Relaxed structures: Fm-3m NbN(100) on Pmn21 Cu2CdSiS4(010)

10 cells of NbN(100) on 2 of Cu2CdSiS4(010), with [011] along [001]; the film is strained by −0.1% and −2.6% in the plane and +0.8% along its normal. The learned potential PET-MAD placed the film on the substrate, for up to three pairs of terminations. DFT then relaxed up to 6 Å on each side of the interface, with the rest of the substrate held and the rest of the film rigid, and the same atoms of each slab alone.

The strained slab of Fm-3m NbN(100) alone (60 N and 60 Nb atoms), relaxed in r2SCAN+rVV10:
120
Lattice="6.2235 0 0 0 15.1585 0 0 0 25.6" pbc="T T F"
N 2.608 2.96 7.034
N 5.755 2.983 7.048
N 2.608 6.017 7.038
N 5.711 5.99 7.037
N 2.626 9.021 7.043
N 5.711 9.047 7.034
N 2.618 12.073 7.034
N 2.661 15.1 7.044
N 5.738 15.094 7.033
N 5.766 12.061 7.051
Nb 1.085 1.431 7.393
Nb 4.206 1.477 7.391
Nb 1.063 4.503 7.382
Nb 4.149 4.476 7.402
Nb 1.027 7.522 7.404
Nb 4.167 7.513 7.378
Nb 1.078 10.527 7.388
Nb 4.173 10.571 7.398
Nb 1.1 13.603 7.393
Nb 4.212 13.563 7.394
Nb 5.671 2.916 9.332
Nb 2.707 5.895 9.342
Nb 5.851 6.116 9.347
Nb 2.629 9.117 9.335
Nb 5.6 12.09 9.335
Nb 2.458 15.09 9.331
Nb 2.73 3.045 9.359
Nb 5.855 8.94 9.354
Nb 2.709 12.03 9.367
Nb 5.81 15.114 9.37
N 4.137 1.371 9.507
N 1.092 1.566 9.52
N 1.052 4.455 9.489
N 4.33 4.541 9.543
N 1.252 7.498 9.549
N 4.174 7.531 9.483
N 4.258 10.46 9.533
N 1.037 10.614 9.501
N 1.044 13.467 9.514
N 4.138 13.691 9.511
N 5.687 2.896 11.598
N 2.713 3.022 11.619
N 2.695 5.908 11.608
N 5.825 6.093 11.609
N 5.836 8.968 11.612
N 2.622 9.125 11.604
N 2.689 12.041 11.629
N 5.61 12.109 11.588
N 2.474 15.081 11.581
N 5.792 15.109 11.629
Nb 4.096 1.334 11.808
Nb 1.089 1.549 11.804
Nb 1.037 4.425 11.801
Nb 4.356 4.52 11.812
Nb 1.274 7.501 11.815
Nb 4.162 7.553 11.8
Nb 4.263 10.475 11.807
Nb 0.999 10.657 11.805
Nb 1.015 13.463 11.807
Nb 4.101 13.712 11.806
N 1.117 1.46 13.919
N 4.229 1.46 13.919
Nb 2.673 2.976 13.919
Nb 5.785 2.976 13.919
N 1.117 4.492 13.919
N 4.229 4.492 13.919
Nb 2.673 6.007 13.919
Nb 5.785 6.007 13.919
N 1.117 7.523 13.919
N 4.229 7.523 13.919
Nb 2.673 9.039 13.919
Nb 5.785 9.039 13.919
N 1.117 10.555 13.919
N 4.229 10.555 13.919
Nb 2.673 12.071 13.919
Nb 5.785 12.071 13.919
N 1.117 13.587 13.919
N 4.229 13.587 13.919
Nb 2.673 15.102 13.919
Nb 5.785 15.102 13.919
N 2.673 2.975 16.09
N 5.785 2.975 16.09
N 2.673 6.006 16.09
N 5.785 6.006 16.09
N 2.673 9.038 16.09
N 5.785 9.038 16.09
N 2.673 12.07 16.09
N 5.785 12.07 16.09
N 2.673 15.101 16.09
N 5.785 15.101 16.09
Nb 1.117 1.459 16.297
Nb 4.229 1.459 16.297
Nb 1.117 4.49 16.297
Nb 4.229 4.49 16.297
Nb 1.117 7.522 16.297
Nb 4.229 7.522 16.297
Nb 1.117 10.554 16.297
Nb 4.229 10.554 16.297
Nb 1.117 13.586 16.297
Nb 4.229 13.586 16.297
Nb 2.679 2.972 18.225
Nb 5.79 2.972 18.225
Nb 2.679 6.004 18.225
Nb 5.79 6.004 18.225
Nb 2.679 9.036 18.225
Nb 5.79 9.036 18.225
Nb 2.679 12.067 18.225
Nb 5.79 12.067 18.225
Nb 2.679 15.099 18.225
Nb 5.79 15.099 18.225
N 1.124 1.458 18.511
N 4.236 1.458 18.511
N 1.124 4.489 18.511
N 4.236 4.489 18.511
N 1.124 7.521 18.511
N 4.236 7.521 18.511
N 1.124 10.553 18.511
N 4.236 10.553 18.511
N 1.124 13.585 18.511
N 4.236 13.585 18.511
